Relaxed structures from a DFT study of XeF2 adsorbed on bare TiN(100)

They can include metastable forms and reference structures, such as a clean host or a free molecule. Learned potentials proposed many of the starting structures, and made any amorphous part.

A slab (F2N52Ti52Xe), relaxed in r2SCAN+rVV10 with the first 52 atoms held:
107
Lattice="10.77 0 0 0 10.77 0 0 0 27" pbc="T T F"
N 0 0 5
Ti 2.071 0.414 5
N 4.142 0.828 5
Ti 6.213 1.243 5
N 8.285 1.657 5
Ti 10.356 2.071 5
N 1.657 2.485 5
Ti 3.728 2.9 5
N 5.799 3.314 5
Ti 7.87 3.728 5
N 9.941 4.142 5
Ti 1.243 4.557 5
N 3.314 4.971 5
Ti 5.385 5.385 5
N 7.456 5.799 5
Ti 9.527 6.213 5
N 0.828 6.628 5
Ti 2.9 7.042 5
N 4.971 7.456 5
Ti 7.042 7.87 5
N 9.113 8.285 5
Ti 0.414 8.699 5
N 2.485 9.113 5
Ti 4.557 9.527 5
N 6.628 9.941 5
Ti 8.699 10.356 5
Ti 0 0 7.112
N 2.071 0.414 7.112
Ti 4.142 0.828 7.112
N 6.213 1.243 7.112
Ti 8.285 1.657 7.112
N 10.356 2.071 7.112
Ti 1.657 2.485 7.112
N 3.728 2.9 7.112
Ti 5.799 3.314 7.112
N 7.87 3.728 7.112
Ti 9.941 4.142 7.112
N 1.243 4.557 7.112
Ti 3.314 4.971 7.112
N 5.385 5.385 7.112
Ti 7.456 5.799 7.112
N 9.527 6.213 7.112
Ti 0.828 6.628 7.112
N 2.9 7.042 7.112
Ti 4.971 7.456 7.112
N 7.042 7.87 7.112
Ti 9.113 8.285 7.112
N 0.414 8.699 7.112
Ti 2.485 9.113 7.112
N 4.557 9.527 7.112
Ti 6.628 9.941 7.112
N 8.699 10.356 7.112
N 0.006 0.003 9.239
Ti 2.1 0.425 9.216
Ti 6.181 1.243 9.225
N 8.277 1.656 9.239
Ti 10.36 2.073 9.222
N 1.66 2.487 9.24
Ti 3.734 2.901 9.236
N 5.797 3.312 9.24
Ti 7.86 3.725 9.224
N 9.948 4.143 9.239
Ti 1.276 4.562 9.218
Ti 5.357 5.369 9.223
N 7.449 5.796 9.24
Ti 9.533 6.214 9.222
N 0.831 6.628 9.237
Ti 2.905 7.02 9.218
N 4.97 7.458 9.241
Ti 7.042 7.867 9.225
N 9.113 8.285 9.236
Ti 0.414 8.702 9.225
N 2.487 9.11 9.24
Ti 4.552 9.55 9.217
N 6.624 9.942 9.238
Ti 8.693 10.355 9.222
N 4.141 0.833 9.272
N 3.316 4.967 9.272
Ti 10.762 -0.001 11.225
Ti 8.294 1.659 11.225
Ti 1.661 2.486 11.23
Ti 9.935 4.139 11.224
Ti 7.465 5.802 11.225
Ti 0.832 6.626 11.228
Ti 4.971 7.443 11.225
Ti 9.113 8.285 11.23
Ti 2.485 9.126 11.224
Ti 6.623 9.943 11.229
N 2.059 0.41 11.342
N 6.224 1.24 11.343
N 3.725 2.899 11.326
Ti 5.799 3.314 11.254
N 1.231 4.555 11.34
N 5.394 5.392 11.344
N 2.897 7.053 11.339
N 4.559 9.517 11.339
N 10.355 2.071 11.376
N 7.878 3.729 11.361
N 9.529 6.213 11.378
N 7.043 7.869 11.376
N 0.414 8.701 11.375
N 8.698 10.356 11.378
Ti 4.141 0.818 11.536
Ti 3.31 4.98 11.536
F 4.128 0.798 13.351
F 3.29 4.994 13.351
Xe 5.984 3.352 14.508

A slab (F2N52Ti52Xe), relaxed in r2SCAN+rVV10 with the first 52 atoms held:
107
Lattice="10.77 0 0 0 10.77 0 0 0 27" pbc="T T F"
N 0 0 5
Ti 2.071 0.414 5
N 4.142 0.828 5
Ti 6.213 1.243 5
N 8.285 1.657 5
Ti 10.356 2.071 5
N 1.657 2.485 5
Ti 3.728 2.9 5
N 5.799 3.314 5
Ti 7.87 3.728 5
N 9.941 4.142 5
Ti 1.243 4.557 5
N 3.314 4.971 5
Ti 5.385 5.385 5
N 7.456 5.799 5
Ti 9.527 6.213 5
N 0.828 6.628 5
Ti 2.9 7.042 5
N 4.971 7.456 5
Ti 7.042 7.87 5
N 9.113 8.285 5
Ti 0.414 8.699 5
N 2.485 9.113 5
Ti 4.557 9.527 5
N 6.628 9.941 5
Ti 8.699 10.356 5
Ti 0 0 7.112
N 2.071 0.414 7.112
Ti 4.142 0.828 7.112
N 6.213 1.243 7.112
Ti 8.285 1.657 7.112
N 10.356 2.071 7.112
Ti 1.657 2.485 7.112
N 3.728 2.9 7.112
Ti 5.799 3.314 7.112
N 7.87 3.728 7.112
Ti 9.941 4.142 7.112
N 1.243 4.557 7.112
Ti 3.314 4.971 7.112
N 5.385 5.385 7.112
Ti 7.456 5.799 7.112
N 9.527 6.213 7.112
Ti 0.828 6.628 7.112
N 2.9 7.042 7.112
Ti 4.971 7.456 7.112
N 7.042 7.87 7.112
Ti 9.113 8.285 7.112
N 0.414 8.699 7.112
Ti 2.485 9.113 7.112
N 4.557 9.527 7.112
Ti 6.628 9.941 7.112
N 8.699 10.356 7.112
Ti 2.074 0.404 9.225
N 4.143 0.821 9.24
Ti 6.214 1.236 9.221
N 8.285 1.657 9.236
Ti 10.355 2.076 9.222
N 1.657 2.492 9.239
Ti 3.727 2.904 9.222
N 5.796 3.32 9.239
Ti 7.867 3.728 9.225
N 9.941 4.145 9.237
Ti 1.238 4.59 9.218
N 3.312 4.974 9.24
Ti 5.374 5.414 9.217
N 7.459 5.801 9.24
Ti 9.549 6.218 9.218
Ti 2.899 7.048 9.236
Ti 7.019 7.866 9.217
N 9.111 8.283 9.241
Ti 0.43 8.671 9.223
N 2.487 9.111 9.239
Ti 4.557 9.495 9.226
N 6.627 9.938 9.238
Ti 8.703 10.355 9.225
N 0.003 10.763 9.24
N 0.833 6.63 9.272
N 4.966 7.455 9.272
Ti 10.767 0.009 11.226
Ti 4.14 0.839 11.226
Ti 8.284 1.657 11.229
Ti 1.66 2.478 11.224
Ti 5.8 3.307 11.225
Ti 9.943 4.146 11.228
Ti 3.313 4.975 11.23
Ti 7.444 5.799 11.224
Ti 9.126 8.285 11.224
Ti 6.627 9.937 11.228
N 1.244 4.545 11.341
N 5.389 5.373 11.342
N 9.516 6.211 11.339
N 2.9 7.038 11.327
N 7.053 7.873 11.339
N 0.407 8.708 11.344
Ti 2.486 9.112 11.254
N 4.559 9.538 11.343
N 2.07 0.421 11.361
N 6.214 1.242 11.378
N 10.356 2.073 11.379
N 3.728 2.899 11.376
N 7.868 3.728 11.376
N 8.7 10.357 11.376
Ti 0.819 6.623 11.536
Ti 4.981 7.455 11.536
F 0.801 6.604 13.352
F 5.005 7.444 13.352
Xe 2.445 9.309 14.494

A slab (F2N52Ti52Xe), relaxed in r2SCAN+rVV10 with the first 52 atoms held:
107
Lattice="10.77 0 0 0 10.77 0 0 0 27" pbc="T T F"
N 0 0 5
Ti 2.071 0.414 5
N 4.142 0.828 5
Ti 6.213 1.243 5
N 8.285 1.657 5
Ti 10.356 2.071 5
N 1.657 2.485 5
Ti 3.728 2.9 5
N 5.799 3.314 5
Ti 7.87 3.728 5
N 9.941 4.142 5
Ti 1.243 4.557 5
N 3.314 4.971 5
Ti 5.385 5.385 5
N 7.456 5.799 5
Ti 9.527 6.213 5
N 0.828 6.628 5
Ti 2.9 7.042 5
N 4.971 7.456 5
Ti 7.042 7.87 5
N 9.113 8.285 5
Ti 0.414 8.699 5
N 2.485 9.113 5
Ti 4.557 9.527 5
N 6.628 9.941 5
Ti 8.699 10.356 5
Ti 0 0 7.112
N 2.071 0.414 7.112
Ti 4.142 0.828 7.112
N 6.213 1.243 7.112
Ti 8.285 1.657 7.112
N 10.356 2.071 7.112
Ti 1.657 2.485 7.112
N 3.728 2.9 7.112
Ti 5.799 3.314 7.112
N 7.87 3.728 7.112
Ti 9.941 4.142 7.112
N 1.243 4.557 7.112
Ti 3.314 4.971 7.112
N 5.385 5.385 7.112
Ti 7.456 5.799 7.112
N 9.527 6.213 7.112
Ti 0.828 6.628 7.112
N 2.9 7.042 7.112
Ti 4.971 7.456 7.112
N 7.042 7.87 7.112
Ti 9.113 8.285 7.112
N 0.414 8.699 7.112
Ti 2.485 9.113 7.112
N 4.557 9.527 7.112
Ti 6.628 9.941 7.112
N 8.699 10.356 7.112
N 0 0 9.241
Ti 2.061 0.437 9.228
N 4.141 0.828 9.238
Ti 6.213 1.244 9.223
N 8.292 1.652 9.243
Ti 10.383 2.063 9.224
Ti 3.703 2.895 9.219
N 5.795 3.313 9.239
Ti 7.876 3.731 9.22
N 9.943 4.145 9.24
Ti 1.246 4.528 9.218
N 3.312 4.97 9.237
Ti 5.385 5.385 9.225
N 7.458 5.8 9.237
Ti 9.524 6.242 9.218
N 0.827 6.625 9.24
Ti 2.894 7.039 9.22
N 4.975 7.456 9.239
Ti 7.067 7.875 9.219
Ti 0.388 8.707 9.224
N 2.478 9.118 9.243
Ti 4.557 9.526 9.223
N 6.629 9.942 9.238
Ti 8.709 10.333 9.228
N 1.657 2.484 9.272
N 9.113 8.286 9.272
Ti 4.141 0.83 11.229
Ti 8.273 1.664 11.224
Ti 5.809 3.317 11.225
Ti 9.947 4.131 11.225
Ti 3.311 4.971 11.228
Ti 7.459 5.799 11.228
Ti 0.823 6.639 11.224
Ti 4.961 7.453 11.225
Ti 2.497 9.106 11.225
Ti 6.629 9.94 11.229
Ti 0 0 11.26
N 2.08 0.407 11.345
N 10.347 2.073 11.346
N 3.743 2.904 11.338
N 1.239 4.569 11.336
N 9.531 6.201 11.336
N 7.027 7.866 11.338
N 0.423 8.697 11.345
N 8.69 10.363 11.346
N 6.213 1.245 11.377
N 7.872 3.729 11.378
N 5.385 5.385 11.375
N 2.898 7.041 11.378
N 4.557 9.525 11.378
Ti 1.66 2.49 11.524
Ti 9.11 8.28 11.524
F 1.695 2.538 13.344
F 9.076 8.231 13.344
Xe 0.004 10.768 14.524

A slab (F2N52Ti52Xe), relaxed in rev-vdW-DF2 with the first 52 atoms held:
107
Lattice="10.7851 0 0 0 10.7851 0 0 0 27.0378" pbc="T T F"
N 0 0 5.007
Ti 2.074 0.415 5.007
N 4.148 0.829 5.007
Ti 6.222 1.245 5.007
N 8.297 1.659 5.007
Ti 10.37 2.074 5.007
N 1.659 2.489 5.007
Ti 3.733 2.904 5.007
N 5.807 3.319 5.007
Ti 7.881 3.733 5.007
N 9.955 4.148 5.007
Ti 1.245 4.563 5.007
N 3.319 4.978 5.007
Ti 5.393 5.393 5.007
N 7.466 5.807 5.007
Ti 9.54 6.222 5.007
N 0.829 6.637 5.007
Ti 2.904 7.052 5.007
N 4.978 7.466 5.007
Ti 7.052 7.881 5.007
N 9.126 8.297 5.007
Ti 0.415 8.711 5.007
N 2.489 9.126 5.007
Ti 4.563 9.54 5.007
N 6.637 9.955 5.007
Ti 8.711 10.37 5.007
Ti 0 0 7.122
N 2.074 0.415 7.122
Ti 4.148 0.829 7.122
N 6.222 1.245 7.122
Ti 8.297 1.659 7.122
N 10.37 2.074 7.122
Ti 1.659 2.489 7.122
N 3.733 2.904 7.122
Ti 5.807 3.319 7.122
N 7.881 3.733 7.122
Ti 9.955 4.148 7.122
N 1.245 4.563 7.122
Ti 3.319 4.978 7.122
N 5.393 5.393 7.122
Ti 7.466 5.807 7.122
N 9.54 6.222 7.122
Ti 0.829 6.637 7.122
N 2.904 7.052 7.122
Ti 4.978 7.466 7.122
N 7.052 7.881 7.122
Ti 9.126 8.297 7.122
N 0.415 8.711 7.122
Ti 2.489 9.126 7.122
N 4.563 9.54 7.122
Ti 6.637 9.955 7.122
N 8.711 10.37 7.122
Ti 2.104 0.425 9.226
Ti 6.19 1.243 9.234
Ti 10.374 2.075 9.23
Ti 3.739 2.905 9.244
Ti 7.872 3.731 9.232
Ti 1.277 4.569 9.228
Ti 5.364 5.378 9.232
Ti 9.545 6.223 9.229
Ti 2.909 7.029 9.226
Ti 7.052 7.878 9.232
N 9.125 8.296 9.249
Ti 0.414 8.714 9.233
Ti 4.558 9.564 9.226
Ti 8.706 10.37 9.23
N 0.006 0.003 9.252
N 4.147 0.834 9.286
N 8.289 1.659 9.252
N 1.662 2.491 9.254
N 5.806 3.317 9.253
N 9.961 4.148 9.252
N 3.32 4.974 9.286
N 7.46 5.805 9.252
N 0.832 6.637 9.251
N 4.977 7.469 9.254
N 2.49 9.123 9.253
N 6.634 9.956 9.252
Ti 10.778 -0.001 11.238
Ti 8.305 1.661 11.238
Ti 1.661 2.49 11.244
Ti 9.949 4.145 11.237
Ti 7.475 5.81 11.238
Ti 0.831 6.637 11.242
Ti 4.979 7.457 11.238
Ti 9.126 8.297 11.243
Ti 2.487 9.135 11.237
Ti 6.634 9.956 11.242
N 3.731 2.903 11.339
Ti 5.809 3.319 11.265
N 2.062 0.411 11.356
N 6.233 1.243 11.358
N 10.37 2.074 11.389
N 7.888 3.734 11.375
N 1.233 4.561 11.355
N 5.402 5.399 11.358
N 9.542 6.222 11.392
N 2.901 7.063 11.354
N 7.052 7.88 11.39
N 0.414 8.713 11.389
N 4.565 9.53 11.354
N 8.71 10.37 11.392
Ti 4.147 0.819 11.546
Ti 3.314 4.987 11.546
F 4.132 0.799 13.373
F 3.292 5 13.373
Xe 6.04 3.366 14.572

A slab (F2N52Ti52Xe), relaxed in vdW-DF2 with the first 52 atoms held:
107
Lattice="11.0371 0 0 0 11.0371 0 0 0 27.6696" pbc="T T F"
N 0 0 5.124
Ti 2.122 0.424 5.124
N 4.245 0.849 5.124
Ti 6.367 1.274 5.124
N 8.491 1.698 5.124
Ti 10.613 2.122 5.124
N 1.698 2.547 5.124
Ti 3.821 2.972 5.124
N 5.943 3.396 5.124
Ti 8.065 3.821 5.124
N 10.188 4.245 5.124
Ti 1.274 4.67 5.124
N 3.396 5.094 5.124
Ti 5.519 5.519 5.124
N 7.641 5.943 5.124
Ti 9.763 6.367 5.124
N 0.849 6.792 5.124
Ti 2.972 7.217 5.124
N 5.094 7.641 5.124
Ti 7.217 8.065 5.124
N 9.339 8.491 5.124
Ti 0.424 8.915 5.124
N 2.547 9.339 5.124
Ti 4.67 9.763 5.124
N 6.792 10.188 5.124
Ti 8.915 10.613 5.124
Ti 0 0 7.288
N 2.122 0.424 7.288
Ti 4.245 0.849 7.288
N 6.367 1.274 7.288
Ti 8.491 1.698 7.288
N 10.613 2.122 7.288
Ti 1.698 2.547 7.288
N 3.821 2.972 7.288
Ti 5.943 3.396 7.288
N 8.065 3.821 7.288
Ti 10.188 4.245 7.288
N 1.274 4.67 7.288
Ti 3.396 5.094 7.288
N 5.519 5.519 7.288
Ti 7.641 5.943 7.288
N 9.763 6.367 7.288
Ti 0.849 6.792 7.288
N 2.972 7.217 7.288
Ti 5.094 7.641 7.288
N 7.217 8.065 7.288
Ti 9.339 8.491 7.288
N 0.424 8.915 7.288
Ti 2.547 9.339 7.288
N 4.67 9.763 7.288
Ti 6.792 10.188 7.288
N 8.915 10.613 7.288
Ti 2.165 0.438 9.448
Ti 10.618 2.124 9.448
Ti 1.319 4.677 9.45
Ti 9.771 6.367 9.447
Ti 2.978 7.186 9.449
Ti 4.663 9.795 9.448
Ti 8.907 10.612 9.447
N 0.006 0.004 9.481
N 4.243 0.853 9.496
Ti 6.321 1.27 9.457
N 8.482 1.698 9.481
N 1.701 2.549 9.48
Ti 3.825 2.972 9.473
N 5.941 3.394 9.478
Ti 8.053 3.818 9.452
N 10.194 4.245 9.481
N 3.397 5.09 9.496
Ti 5.476 5.5 9.454
N 7.634 5.939 9.481
N 0.852 6.792 9.478
N 5.093 7.643 9.482
Ti 7.216 8.061 9.452
N 9.338 8.49 9.477
Ti 0.423 8.918 9.452
N 2.548 9.336 9.481
N 6.788 10.188 9.479
Ti 8.501 1.702 11.507
Ti 1.706 2.548 11.513
Ti 5.936 3.395 11.528
Ti 10.178 4.24 11.507
Ti 7.652 5.946 11.508
Ti 0.852 6.789 11.511
Ti 5.096 7.625 11.507
Ti 9.339 8.49 11.513
Ti 2.546 9.354 11.506
Ti 6.787 10.192 11.512
Ti 11.027 11.036 11.508
N 2.116 0.42 11.616
N 6.373 1.272 11.617
N 10.61 2.123 11.645
N 3.817 2.97 11.6
N 8.071 3.821 11.634
N 1.267 4.668 11.615
N 5.523 5.525 11.617
N 9.763 6.367 11.646
N 2.969 7.22 11.614
N 7.216 8.064 11.645
N 0.424 8.917 11.644
N 4.67 9.76 11.615
N 8.915 10.613 11.646
Ti 4.245 0.83 11.873
Ti 3.386 5.11 11.873
F 4.237 0.825 13.722
F 3.378 5.113 13.721
Xe 6.168 3.443 15.073
